Relaxed crystal structures

Y3MnO6 (P4/mmm), relaxed in r2SCAN+U:
{"group": "P4/mmm", "cell": {"a": 3.878, "c": 8.617}, "sites": [["Y", "1a", 0, 0, 0], ["Y", "2h", 0.5, 0.5, 0.2762], ["Mn", "1b", 0, 0, 0.5], ["O", "2e", 0, 0.5, 0.5], ["O", "4i", 0, 0.5, 0.1612]]}

Y3MnO6 (Cmc21), relaxed in r2SCAN+U:
{"group": "Cmc2_1", "cell": {"a": 8.752, "b": 11.134, "c": 5.48}, "sites": [["Y", "8b", 0.1883, 0.1008, 0.45], ["Y", "4a", 0, 0.3984, 0.4077], ["Mn", "4a", 0, 0.2021, -0.0217], ["O", "8b", 0.1614, 0.4838, 0.6793], ["O", "8b", 0.155, 0.2647, 0.1656], ["O", "4a", 0, 0.0369, 0.1445], ["O", "4a", 0, 0.2169, 0.6322]]}

Y3MnO6 (Ibca), relaxed in r2SCAN+U:
{"group": "Ibca", "cell": {"a": 10.75, "b": 10.728, "c": 9.669}, "sites": [["Mn", "8b", 0.25, 0.25, 0.25], ["Y", "8c", -0.0235, 0, 0.25], ["Y", "8d", 0.25, -0.0457, 0], ["Y", "8e", 0, 0.25, -0.0237], ["O", "16f", 0.3761, 0.1674, 0.3595], ["O", "16f", 0.3678, 0.367, 0.1722], ["O", "16f", 0.1198, 0.4075, 0.4249]]}

Y3MnO6 (P-1), relaxed in r2SCAN+U:
{"group": "P-1", "cell": {"a": 3.517, "b": 5.479, "c": 6.977, "alpha": 90.03, "beta": 102.67, "gamma": 88.8}, "sites": [["Mn", "1a", 0, 0, 0], ["Y", "1b", 0, 0, 0.5], ["Y", "2i", 0.3918, 0.5317, 0.2333], ["O", "2i", 0.4783, 0.258, 0.4723], ["O", "2i", -0.1234, 0.8101, 0.2034], ["O", "2i", 0.8367, 0.2988, 0.1053]]}

Y3MnO6 (P21/c), relaxed in r2SCAN+U:
{"group": "P2_1/c", "cell": {"a": 3.57, "b": 10.971, "c": 7.073, "beta": 101.33}, "sites": [["Mn", "2a", 0, 0, 0], ["Y", "2c", 0, 0, 0.5], ["Y", "4e", 0.5774, 0.2757, 0.2739], ["O", "4e", 0.4725, 0.1301, 0.4717], ["O", "4e", 0.0881, 0.0959, 0.7893], ["O", "4e", 0.8359, 0.1454, 0.098]]}

Y3MnO6 (P2/c), relaxed in r2SCAN+U:
{"group": "P2/c", "cell": {"a": 5.471, "b": 3.519, "c": 13.627, "beta": 89.82}, "sites": [["Mn", "2a", 0, 0, 0], ["Y", "2e", 0, 0.7831, 0.25], ["Y", "4g", 0.5317, 0.2902, 0.1167], ["O", "4g", 0.2578, 0.2867, 0.236], ["O", "4g", 0.8078, 0.793, 0.1022], ["O", "4g", 0.2965, 0.7885, 0.0525]]}

Y3MnO6 (C2/m), relaxed in r2SCAN+U:
{"group": "C2/m", "cell": {"a": 13.857, "b": 11.028, "c": 8.738, "beta": 126.59}, "sites": [["Y", "4i", 0.2092, 0, 0.4371], ["Y", "4i", 0.2863, 0, 0.0347], ["Y", "8j", 0.0057, 0.2498, 0.7767], ["Y", "8j", 0.2325, 0.2376, 0.715], ["Mn", "2a", 0, 0, 0], ["Mn", "2b", 0, 0.5, 0], ["Mn", "2c", 0, 0, 0.5], ["Mn", "2d", 0, 0.5, 0.5], ["O", "8j", 0.093, 0.1176, 0.4812], ["O", "8j", 0.1011, 0.3802, 0.6897], ["O", "8j", 0.1072, 0.3795, 0.0323], ["O", "8j", 0.1098, 0.1216, 0.1665], ["O", "8j", 0.1613, 0.1442, 0.8633], ["O", "8j", 0.1676, 0.347, 0.4211]]}

Y3GaO6 (Ibca), relaxed in r2SCAN+U:
{"group": "Ibca", "cell": {"a": 10.219, "b": 10.298, "c": 10.473}, "sites": [["Y", "8b", 0.25, 0.25, 0.25], ["Ga", "8c", -0.0145, 0, 0.25], ["Y", "8d", 0.25, -0.0222, 0], ["Y", "8e", 0, 0.25, -0.0218], ["O", "16f", 0.4059, 0.1259, 0.3626], ["O", "16f", 0.3898, 0.4014, 0.1539], ["O", "16f", 0.1612, 0.3613, 0.4031]]}

Y3MnO6 (C2/c), relaxed in r2SCAN+U:
{"group": "C2/c", "cell": {"a": 13.553, "b": 3.515, "c": 10.982, "beta": 90.15}, "sites": [["Y", "4a", 0, 0, 0], ["Y", "8f", 0.1338, 0.4931, 0.7665], ["Mn", "4c", 0.25, 0.25, 0], ["O", "8f", 0.0139, 0.4997, 0.6288], ["O", "8f", 0.1498, 0.0093, 0.9063], ["O", "8f", 0.1993, 0.0363, 0.1494]]}

Y3MnO6 (P2/c), relaxed in r2SCAN+U:
{"group": "P2/c", "cell": {"a": 3.557, "b": 5.477, "c": 13.795, "beta": 102.81}, "sites": [["Mn", "2a", 0, 0, 0], ["Y", "2e", 0, 0.0088, 0.25], ["Y", "4g", 0.3894, 0.5312, 0.1166], ["O", "2f", 0.5, 0.2717, 0.25], ["O", "2f", 0.5, 0.7572, 0.25], ["O", "4g", 0.8737, 0.8059, 0.0996], ["O", "4g", 0.8428, 0.2925, 0.0585]]}

Y3MnO6 (R-3), relaxed in r2SCAN+U:
{"group": "R-3", "cell": {"a": 9.444, "c": 10.691}, "sites": [["Mn", "3a", 0, 0, 0], ["Mn", "3b", 0, 0, 0.5], ["Y", "18f", 0.0432, 0.2682, 0.2025], ["O", "18f", 0.0296, 0.2222, 0.4036], ["O", "18f", 0.1766, 0.1484, 0.1088]]}

Y3GaO6 (R-3), relaxed in r2SCAN+U:
{"group": "R-3", "cell": {"a": 9.342, "c": 10.679}, "sites": [["Ga", "3a", 0, 0, 0], ["Ga", "3b", 0, 0, 0.5], ["Y", "18f", 0.0423, 0.2677, 0.2024], ["O", "18f", 0.0284, 0.2011, 0.4028], ["O", "18f", 0.1838, 0.156, 0.1132]]}

Y3MnO6 (P-1), relaxed in r2SCAN+U:
{"group": "P-1", "cell": {"a": 6.714, "b": 6.398, "c": 6.392, "alpha": 92.77, "beta": 93.51, "gamma": 91.51}, "sites": [["Mn", "1a", 0, 0, 0], ["Mn", "1h", 0.5, 0.5, 0.5], ["Y", "2i", 0.245, 0.4248, 0.9383], ["Y", "2i", 0.9305, 0.2464, 0.4298], ["Y", "2i", 0.4264, 0.9373, 0.2423], ["O", "2i", 0.3133, 0.0919, 0.9539], ["O", "2i", 0.9591, 0.2919, 0.0772], ["O", "2i", 0.0932, 0.9644, 0.2959], ["O", "2i", 0.439, 0.5723, 0.2069], ["O", "2i", 0.1794, 0.425, 0.5918], ["O", "2i", 0.5788, 0.207, 0.4303]]}

Y3MnO6 (P21/c), relaxed in r2SCAN+U:
{"group": "P2_1/n", "cell": {"a": 5.442, "b": 5.879, "c": 7.914, "beta": 89.29}, "sites": [["Mn", "2b", 0.5, 0, 0], ["Y", "2c", 0, 0.5, 0], ["Y", "4e", 0.9809, 0.0665, 0.2384], ["O", "4e", 0.1343, 0.4328, 0.269], ["O", "4e", 0.6832, 0.3081, 0.0897], ["O", "4e", 0.2022, 0.1703, 0.951]]}

Y3MnO6 (P1), relaxed in r2SCAN+U:
{"group": "P1", "cell": {"a": 5.854, "b": 5.766, "c": 5.995, "alpha": 58.65, "beta": 55.2, "gamma": 58.05}, "sites": [["Mn", "1a", 0.35, 0.34, 0.345], ["Y", "1a", 0.1268, 0.1307, 0.1359], ["Y", "1a", 0.6374, 0.639, 0.6336], ["Y", "1a", 0.8597, 0.8483, 0.8565], ["O", "1a", 0.5524, 0.9817, 0.2435], ["O", "1a", 0.2358, 0.5332, 0.9592], ["O", "1a", 0.9938, 0.2327, 0.5383], ["O", "1a", 0.4762, 0.0379, 0.736], ["O", "1a", 0.7061, 0.4498, 0.0796], ["O", "1a", 0.0889, 0.6926, 0.4554]]}

Y3GaO6 (P-1), relaxed in r2SCAN+U:
{"group": "P-1", "cell": {"a": 3.507, "b": 5.491, "c": 6.987, "alpha": 89.91, "beta": 102.7, "gamma": 88.67}, "sites": [["Ga", "1a", 0, 0, 0], ["Y", "1b", 0, 0, 0.5], ["Y", "2i", 0.3922, 0.531, 0.2334], ["O", "2i", 0.4784, 0.2584, 0.4736], ["O", "2i", -0.125, 0.814, 0.2018], ["O", "2i", 0.8383, 0.3005, 0.1069]]}
